Relaxed structures from a DFT study of interstitial O in amorphous In-Ga-Zn oxide (In:Ga:Zn = 3:1:1)

They can include metastable forms and reference structures, such as a clean host or a free molecule. Learned potentials proposed many of the starting structures, and made any amorphous part.

A periodic cell (Ga14In42O99Zn14, charge -2), relaxed in r2SCAN:
169
Lattice="13.011 0 0 0 13.011 0 0 0 13.011" pbc="T T T"
Zn 0.972 8.246 0.11
O 10.036 7.794 0.165
O 5.091 9.73 0.194
In 6.183 0.826 0.461
In 1.369 2.937 0.486
O 12.51 9.517 0.503
O 2.562 4.73 0.801
Ga 3.647 10.814 0.841
In 8.761 11.277 0.842
In 11.14 3.304 0.889
Zn 6.62 8.653 0.897
O 12.849 0.279 1.064
In 4.349 3.563 1.081
In 7.605 3.579 1.153
O 6.055 5.112 1.206
In 0.379 11.31 1.239
Zn 10.985 8.752 1.429
O 10.068 1.563 1.52
O 9.524 4.562 1.531
O 2.308 11.892 1.536
O 4.899 12.342 1.599
O 10.668 11.343 1.728
O 7.694 12.848 1.75
O 5.867 2.393 1.805
O 12.924 3.118 1.925
O 1.221 7.585 1.921
O 7.939 9.633 1.864
O 2.696 2.256 2.08
Zn 11.317 0.279 2.156
O 3.38 9.633 2.49
In 2.151 5.894 2.561
O 5.895 7.745 2.602
In 3.253 0.32 2.679
Ga 5.725 5.934 2.826
Zn 8.786 1.296 2.913
O 4.041 5.111 3.042
O 7.928 3.206 3.24
O 0.079 10.536 3.176
O 10.493 8.777 3.284
In 6.337 12.259 3.279
Ga 4.815 9.019 3.382
In 1.588 9.044 3.46
In 1.097 2.578 3.646
In 9.614 4.415 3.809
In 8.177 8.9 3.776
In 10.895 10.792 3.78
O 1.428 4.572 3.944
O 6.003 10.323 3.95
O 11.455 5.382 3.971
O 11.721 12.832 4.033
O 8.805 6.651 4.085
O 4.721 0.284 4.188
O 1.662 0.525 4.23
Zn 10.71 7.145 4.236
O 8.86 10.896 4.258
O 7.768 0.421 4.44
O 9.951 2.318 4.48
O 6.149 5.358 4.511
O 1.709 7.224 4.587
In 0.505 11.87 4.903
In 4.375 4.291 5
In 0.182 5.746 5.117
O 4.312 8.581 5.105
In 7.742 2.398 5.215
O 3.141 2.585 5.293
O 1.513 10.072 5.368
In 11.28 1.205 5.592
O 13.003 2.515 5.553
Ga 4.483 1.276 5.678
O 7.309 8.413 5.679
Ga 8.344 11.971 5.676
O 8.601 4.313 5.845
In 7.586 6.248 5.778
O 11.92 7.41 5.835
O 11.765 10.669 5.808
O 5.714 2.667 6.019
In 5.519 10.008 6.06
In 3.009 7.54 6.3
O 6.566 11.877 6.299
In 1.666 1.39 6.442
O 3.599 5.515 6.444
In 0.023 9.1 6.498
O 9.873 12.845 6.461
O 0.151 12.972 6.802
O 3.491 0.414 6.988
O 0.689 5.212 7.042
O 8.944 10.615 6.991
O 8.083 2.088 7.323
Ga 10.68 11.05 7.284
Ga 9.445 3.667 7.42
O 10.86 4.878 7.36
O 10.809 2.256 7.527
O 6.572 5.474 7.489
O 1.424 8.037 7.533
In 12.504 3.592 7.559
O 8.965 6.973 7.594
O 3.879 10.423 7.602
In 11.088 6.867 7.712
In 8.159 8.889 7.676
In 2.519 4.573 7.945
In 6.462 3.357 8.036
O 11.334 9.171 7.992
O 6.247 9.606 8.004
O 1.462 2.731 8.082
O 4.299 7.548 8.069
Zn 6.638 11.552 8.212
Ga 3.554 12.111 8.329
In 9.489 0.758 8.398
Ga 5.112 5.99 8.55
O 4.536 4.181 8.768
Zn 0.007 12.613 8.779
Ga 4.571 9.198 8.919
O 10.959 12.001 8.864
O 8.445 4.022 8.998
O 7.993 12.516 9.23
In 8.124 6.016 9.329
O 1.938 12.096 9.253
O 5.151 12.267 9.311
O 12.175 7.052 9.534
O 2.331 5.776 9.635
In 1.464 7.7 9.585
O 8.514 9.397 9.635
O 12.405 3.763 9.681
Ga 11.747 8.925 9.802
O 6.311 2.449 9.994
O 6.2 6.312 10.019
Zn 6.454 0.541 10.062
O 3.317 1.838 10.101
O 3.023 9.025 10.142
O 0.416 9.503 10.064
O 12.768 0.95 10.158
In 1.304 2.403 10.206
O 9.504 1.708 10.316
Zn 11.284 2.377 10.388
In 9.226 11.247 10.395
O 5.422 9.231 10.604
O 9.48 6.669 10.687
Ga 4.647 2.892 10.772
Zn 8.104 3.02 10.93
In 1.885 10.774 10.933
In 12.583 5.418 10.986
O 10.662 9.675 11.03
In 8.784 8.496 11.543
O 1.197 4.003 11.63
In 5.837 10.966 11.563
Zn 3.332 0.549 11.701
O 0.979 6.904 11.704
O 4.529 4.396 11.819
In 2.699 5.56 11.768
Ga 3.996 8.728 11.834
O 6.646 12.776 11.787
O 3.674 11.704 11.928
O 0.233 11.719 11.965
O 7.819 4.622 12.094
In 6.024 5.932 12.1
O 7.944 10.394 12.101
Ga 12.86 0.537 12.175
O 1.555 1.341 12.178
O 10.041 12.169 12.152
O 11.545 1.921 12.297
O 4.134 6.994 12.323
Zn 11.551 10.792 12.277
O 11.261 4.83 12.429
Zn 9.631 1.046 12.468
O 4.558 1.883 12.479
O 7.95 2.025 12.739
In 9.45 5.873 12.737
O 7.349 7.396 12.682
O 2.442 9.544 12.721

A periodic cell (Ga14In42O99Zn14, charge -2), relaxed in HSE06:
169
Lattice="13.011 0 0 0 13.011 0 0 0 13.011" pbc="T T T"
Zn 0.978 8.24 0.11
O 10.008 7.78 0.181
O 5.08 9.733 0.201
In 6.193 0.828 0.465
In 1.389 2.952 0.486
O 12.512 9.521 0.5
O 2.59 4.726 0.795
Ga 3.634 10.812 0.835
In 11.146 3.28 0.881
Zn 6.61 8.639 0.923
In 8.747 11.253 0.871
O 12.829 0.236 1.049
In 4.363 3.56 1.078
In 7.613 3.59 1.153
O 6.046 5.109 1.21
In 0.393 11.295 1.231
Zn 10.983 8.747 1.425
O 10.074 1.551 1.533
O 9.543 4.54 1.527
O 2.308 11.898 1.527
O 4.891 12.366 1.602
O 10.642 11.32 1.746
O 5.887 2.407 1.781
O 7.676 12.826 1.753
O 12.93 3.085 1.901
O 1.247 7.582 1.927
O 7.937 9.611 1.895
O 2.7 2.26 2.078
Zn 11.312 0.246 2.153
In 2.157 5.888 2.549
O 3.364 9.649 2.505
O 5.829 7.744 2.591
In 3.24 0.325 2.672
Ga 5.7 5.938 2.823
Zn 8.773 1.298 2.91
O 4.027 5.115 3.063
O 7.938 3.208 3.243
O 0.092 10.543 3.169
O 10.521 8.77 3.292
In 6.309 12.277 3.287
Ga 4.801 9.037 3.393
In 1.584 9.045 3.465
In 1.093 2.584 3.639
In 9.624 4.393 3.815
In 8.219 8.898 3.797
In 10.916 10.781 3.786
O 1.373 4.584 3.895
O 11.441 5.369 4.004
O 5.976 10.348 3.953
O 11.721 12.823 4.044
O 8.804 6.671 4.094
O 4.707 0.318 4.178
O 1.655 0.536 4.216
Zn 10.71 7.137 4.252
O 8.893 10.877 4.28
O 7.758 0.418 4.438
O 9.943 2.31 4.492
O 6.143 5.375 4.504
O 1.692 7.24 4.599
In 0.507 11.879 4.904
In 4.389 4.307 5.015
In 0.186 5.752 5.115
O 4.312 8.593 5.118
In 7.749 2.393 5.218
O 3.136 2.616 5.296
O 1.49 10.078 5.361
O 12.998 2.509 5.543
In 11.277 1.203 5.59
Ga 4.464 1.302 5.667
O 7.324 8.418 5.68
Ga 8.357 11.96 5.675
O 8.611 4.317 5.837
In 7.585 6.252 5.766
O 11.775 10.665 5.816
O 11.923 7.404 5.852
O 5.717 2.673 6.012
In 5.541 10 6.059
In 3.008 7.551 6.3
O 6.59 11.852 6.295
In 1.657 1.413 6.436
O 3.562 5.526 6.418
In 0.027 9.093 6.494
O 9.866 12.854 6.463
O 0.17 12.981 6.789
O 3.472 0.428 6.966
O 0.679 5.191 7.021
O 8.965 10.608 7.003
O 8.079 2.104 7.322
Ga 10.694 11.045 7.29
Ga 9.438 3.668 7.421
O 10.852 4.879 7.41
O 10.807 2.259 7.518
O 6.579 5.484 7.467
O 1.429 8.044 7.534
In 12.496 3.596 7.57
O 8.974 6.997 7.616
O 3.899 10.432 7.593
In 11.091 6.866 7.717
In 8.162 8.9 7.69
In 2.514 4.589 7.934
In 6.459 3.374 8.034
O 11.361 9.171 8
O 6.252 9.598 8
O 1.463 2.748 8.08
O 4.3 7.546 8.071
Zn 6.633 11.554 8.21
Ga 3.552 12.119 8.303
In 9.486 0.756 8.393
Ga 5.133 6 8.541
O 4.538 4.207 8.722
O 10.975 12.013 8.85
Zn 0.015 12.62 8.772
Ga 4.567 9.207 8.91
O 8.425 4.034 8.988
O 1.942 12.07 9.237
O 8.008 12.508 9.236
In 8.142 6.02 9.326
O 5.146 12.308 9.261
O 12.166 7.039 9.538
O 2.303 5.769 9.629
In 1.469 7.696 9.581
O 12.42 3.758 9.69
O 8.499 9.397 9.656
Ga 11.754 8.912 9.807
O 6.301 2.452 9.986
O 6.225 6.296 10.009
Zn 6.449 0.534 10.052
O 3.31 1.857 10.121
O 3.019 9.019 10.132
O 0.42 9.47 10.103
O 12.797 0.959 10.161
In 1.309 2.416 10.206
O 9.507 1.72 10.293
Zn 11.297 2.36 10.389
In 9.21 11.233 10.411
O 5.399 9.273 10.6
O 9.462 6.668 10.707
Ga 4.656 2.874 10.798
Zn 8.097 3.017 10.932
In 1.89 10.767 10.919
In 12.604 5.408 10.988
O 10.659 9.666 11.022
O 1.215 4.004 11.633
In 8.773 8.49 11.558
In 5.84 10.959 11.607
Zn 3.321 0.553 11.719
O 0.986 6.884 11.707
O 4.541 4.398 11.808
In 2.711 5.556 11.753
Ga 3.993 8.731 11.822
O 6.61 12.777 11.786
O 0.244 11.717 11.949
O 3.664 11.701 11.924
O 7.831 4.626 12.118
In 6.032 5.932 12.09
O 7.938 10.389 12.128
Ga 12.873 0.533 12.177
O 1.55 1.356 12.194
O 10.023 12.149 12.155
O 11.534 1.898 12.297
O 4.14 6.991 12.276
Zn 11.562 10.792 12.252
O 11.283 4.82 12.431
Zn 9.632 1.031 12.47
O 4.562 1.885 12.491
O 7.956 2.026 12.746
In 9.479 5.856 12.73
O 7.316 7.415 12.666
O 2.447 9.541 12.712
